Relaxed point defects in Zn2Sn2Sb3As (C2)

Each is one defect in a periodic cell, named by the atoms that it adds and removes. Nearby atoms may have rearranged, and its site needn't be the most stable one. Unless it was free, the lattice is the bulk crystal's, which may come from another functional.

Sb in place of one Sn atom (As16Sb49Sn31Zn32, charge +1), relaxed in r2SCAN+rVV10:
128
Lattice="16.5567 0 -5.5172 5.4926 12.3482 -11.0453 -5.4926 12.3482 11.0453" pbc="T T T"
Zn 19.982 12.348 -15.737
As 20.665 11.009 -13.805
Sn 18.659 9.417 -13.146
Sb 16.447 10.883 -12.253
Sb 12.405 10.733 -11.039
Zn 17.253 6.179 -10.251
Zn 10.359 9.255 -10.26
Zn 10.379 15.405 -10.253
Zn 17.259 12.35 -10.243
Zn 17.259 18.526 -10.242
Sb 15.245 7.805 -9.825
Sb 8.341 10.875 -9.828
Sb 15.251 13.978 -9.818
Sn 13.026 6.338 -8.931
Sn 6.122 9.408 -8.924
Sn 13.042 12.494 -8.927
As 17.921 4.848 -8.298
As 11.009 7.934 -8.295
As 17.919 11.029 -8.283
As 11.031 14.102 -8.286
As 17.917 17.196 -8.288
Sn 15.91 3.272 -7.648
Sn 9.013 6.332 -7.636
Sn 15.92 9.427 -7.637
Sn 9.049 12.485 -7.645
Sn 15.926 15.591 -7.622
Sb 13.688 4.712 -6.74
Sb 6.8 7.793 -6.733
Sb 13.703 10.879 -6.731
Sb 6.816 13.944 -6.719
Sb 13.71 17.054 -6.729
Zn 11.701 9.244 -6.337
Zn 4.766 12.338 -6.338
Zn 11.704 15.43 -6.331
Sb 16.55 1.463 -5.532
Sb 9.652 4.562 -5.518
Sb 2.752 7.646 -5.517
Sb 9.668 10.731 -5.503
Sb 2.756 13.827 -5.506
Sb 9.678 16.913 -5.513
Zn 14.527 6.188 -4.756
Zn 7.602 3.085 -4.732
Zn 7.613 9.26 -4.724
Zn 14.516 12.349 -4.724
Zn 7.622 15.472 -4.717
Zn 14.517 18.525 -4.716
Zn 7.616 21.615 -4.723
Sb 12.485 1.632 -4.301
Sb 5.596 4.715 -4.306
Sb 12.502 7.797 -4.285
Sb 5.6 10.888 -4.3
Sb 12.508 13.978 -4.299
Sb 5.592 17.065 -4.292
Sb 12.504 20.15 -4.298
Sn 10.273 0.151 -3.395
Sn 3.38 3.242 -3.411
Sn 10.275 6.326 -3.403
Sn 3.366 9.418 -3.408
Sn 10.293 12.509 -3.397
Sn 3.376 15.595 -3.392
Sn 10.286 18.684 -3.394
As 8.263 1.763 -2.77
As 15.152 4.862 -2.765
As 8.269 7.936 -2.765
As 15.174 11.026 -2.764
As 8.266 14.102 -2.777
As 15.177 17.199 -2.76
As 8.269 20.285 -2.769
Sn 6.277 0.152 -2.11
Sn 13.149 3.23 -2.094
Sn 6.271 6.335 -2.114
Sn 13.18 9.428 -2.099
Sn 6.266 12.509 -2.105
Sn 13.179 15.602 -2.105
Sn 6.276 18.685 -2.103
Sb 4.061 1.62 -1.226
Sb 10.944 4.715 -1.205
Sb 4.057 7.794 -1.212
Sb 10.955 10.881 -1.208
Sb 4.053 13.972 -1.206
Sb 10.957 17.054 -1.213
Sb 4.05 20.135 -1.219
Zn 8.939 3.074 -0.805
Zn 2.025 6.184 -0.835
Zn 8.945 9.258 -0.809
Zn 2.045 12.348 -0.807
Zn 8.948 15.43 -0.82
Zn 2.039 18.515 -0.814
Zn 8.945 21.607 -0.812
Sb 6.909 4.576 0.015
Sb 0.015 7.667 0.001
Sb 6.915 10.737 0.008
Sb 0.01 13.82 0.01
Sb 6.919 16.909 0.007
Sb 0.009 19.992 0.005
Zn 4.863 9.268 0.796
Zn 11.771 12.354 0.798
Zn 4.867 15.445 0.801
Sb 2.891 4.735 1.199
Sb 9.756 7.808 1.224
Sb 2.854 10.894 1.222
Sb 9.751 13.971 1.222
Sb 2.848 17.063 1.217
Sb 0.64 3.249 2.118
Sn 7.544 6.335 2.133
Sn 0.634 9.429 2.119
Sn 7.528 12.508 2.123
Sn 0.631 15.594 2.119
As 5.531 7.945 2.755
As 12.423 11.027 2.758
As 5.516 14.111 2.756
Sn 3.536 6.351 3.434
Sn 10.433 9.419 3.422
Sn 3.521 12.51 3.42
Sb 1.306 7.802 4.305
Sb 8.225 10.894 4.311
Sb 1.299 13.967 4.305
Zn -0.692 6.178 4.729
Zn 6.213 9.265 4.72
Zn -0.708 12.346 4.712
Zn 6.189 15.433 4.71
Zn -0.704 18.522 4.712
Sb -2.741 7.65 5.529
Sb 4.172 10.736 5.53
Sb -2.74 13.824 5.524
Sb 0.107 10.889 6.739
Sn -2.107 9.421 7.646
Zn -3.424 12.339 10.233

Zn in place of one Sn atom (As16Sb48Sn31Zn33, charge -2), relaxed in r2SCAN+rVV10:
128
Lattice="16.5567 0 -5.5172 5.4926 12.3482 -11.0453 -5.4926 12.3482 11.0453" pbc="T T T"
Zn 20.106 12.395 -15.808
As 20.674 11.047 -13.813
Sn 18.689 9.432 -13.149
Sb 16.454 10.88 -12.258
Sb 12.405 10.744 -11.034
Zn 17.268 18.517 -10.26
Zn 17.265 6.165 -10.232
Zn 10.343 9.28 -10.238
Zn 17.274 12.359 -10.245
Zn 10.29 15.518 -10.232
Sb 15.248 7.8 -9.812
Sb 8.346 10.92 -9.811
Sb 15.24 13.966 -9.813
Sn 13.037 6.312 -8.904
Sn 6.131 9.437 -8.925
Sn 12.998 12.521 -8.908
As 17.904 4.837 -8.267
As 11.02 7.931 -8.291
As 17.926 11.017 -8.287
As 10.976 14.122 -8.302
As 17.926 17.192 -8.291
Sn 15.95 3.178 -7.56
Sn 9.021 6.332 -7.62
Sn 15.933 9.41 -7.606
Sn 8.936 12.568 -7.596
Sn 15.917 15.602 -7.629
Sb 6.733 14.101 -6.881
Sb 13.734 4.695 -6.721
Sb 6.799 7.797 -6.74
Sb 13.704 10.875 -6.739
Sb 13.693 17.057 -6.735
Zn 4.856 12.4 -6.353
Zn 11.694 9.248 -6.321
Zn 11.668 15.434 -6.339
Sb 9.675 4.556 -5.509
Sb 2.755 7.652 -5.511
Sb 9.662 10.745 -5.54
Sb 2.759 13.825 -5.539
Sb 9.629 16.914 -5.529
Zn 7.585 15.367 -4.785
Zn 7.616 3.089 -4.721
Zn 7.618 9.274 -4.726
Zn 14.505 12.347 -4.722
Zn 14.517 18.528 -4.725
Zn 7.612 21.604 -4.731
Zn 14.529 6.123 -4.644
Sb 12.542 1.625 -4.29
Sb 5.593 4.708 -4.289
Sb 12.519 7.784 -4.307
Sb 5.598 10.903 -4.323
Sb 12.489 13.975 -4.303
Sb 5.61 17.06 -4.324
Sb 12.5 20.151 -4.291
Sn 10.308 0.17 -3.405
Sn 3.367 3.243 -3.38
Sn 10.295 6.329 -3.392
Sn 3.399 9.417 -3.394
Sn 10.271 12.492 -3.407
Sn 3.388 15.588 -3.425
Sn 10.276 18.667 -3.414
As 8.274 1.754 -2.764
As 8.271 7.931 -2.771
As 15.173 11.01 -2.768
As 8.265 14.112 -2.781
As 15.169 17.195 -2.761
As 8.267 20.279 -2.762
Sn 6.253 0.173 -2.103
Sn 13.245 3.292 -2.128
Sn 6.273 6.332 -2.096
Sn 13.171 9.406 -2.108
Sn 6.275 12.505 -2.118
Sn 13.169 15.585 -2.103
Sn 6.261 18.673 -2.116
Sb 4.034 1.621 -1.186
Sb 10.977 4.683 -1.222
Sb 4.031 7.767 -1.211
Sb 10.96 10.878 -1.216
Sb 4.056 13.971 -1.226
Sb 10.952 17.054 -1.212
Sb 4.053 20.151 -1.213
Zn 8.953 3.083 -0.806
Zn 8.946 9.254 -0.808
Zn 2.045 12.346 -0.811
Zn 8.947 15.413 -0.812
Zn 2.044 18.519 -0.813
Zn 8.945 21.605 -0.803
Zn 2.07 6.093 -0.743
Sb 6.912 4.548 0.009
Sb 0.012 7.615 0.014
Sb 6.908 10.735 0.003
Sb 0.004 13.824 0.004
Sb 6.92 16.91 0.007
Sb 0.015 20.006 0.008
Sb 0.09 1.581 0.155
Zn 4.86 9.248 0.786
Zn 11.763 12.347 0.804
Zn 4.871 15.431 0.796
Sb 9.759 7.793 1.224
Sb 2.845 10.879 1.222
Sb 9.758 13.984 1.233
Sb 2.854 17.062 1.225
Sb 2.689 4.613 1.3
Zn 0.604 3.266 2.128
Sn 7.53 6.331 2.114
Sn 0.63 9.392 2.125
Sn 7.55 12.495 2.119
Sn 0.631 15.591 2.12
As -1.255 4.753 2.728
As 5.516 7.929 2.753
As 12.425 11.027 2.77
As 5.531 14.102 2.757
Sn 3.506 6.298 3.351
Sn 10.424 9.424 3.415
Sn 3.53 12.501 3.412
Sb 1.315 7.775 4.316
Sb 8.215 10.89 4.326
Sb 1.309 13.963 4.308
Zn -0.72 6.136 4.651
Zn 6.211 9.25 4.705
Zn -0.706 12.335 4.708
Zn 6.224 15.421 4.722
Zn -0.703 18.515 4.722
Sb -2.719 7.638 5.524
Sb 4.178 10.734 5.536
Sb -2.734 13.822 5.536
Sb 0.103 10.884 6.75
Sn -2.131 9.419 7.636
Zn -3.522 12.377 10.256
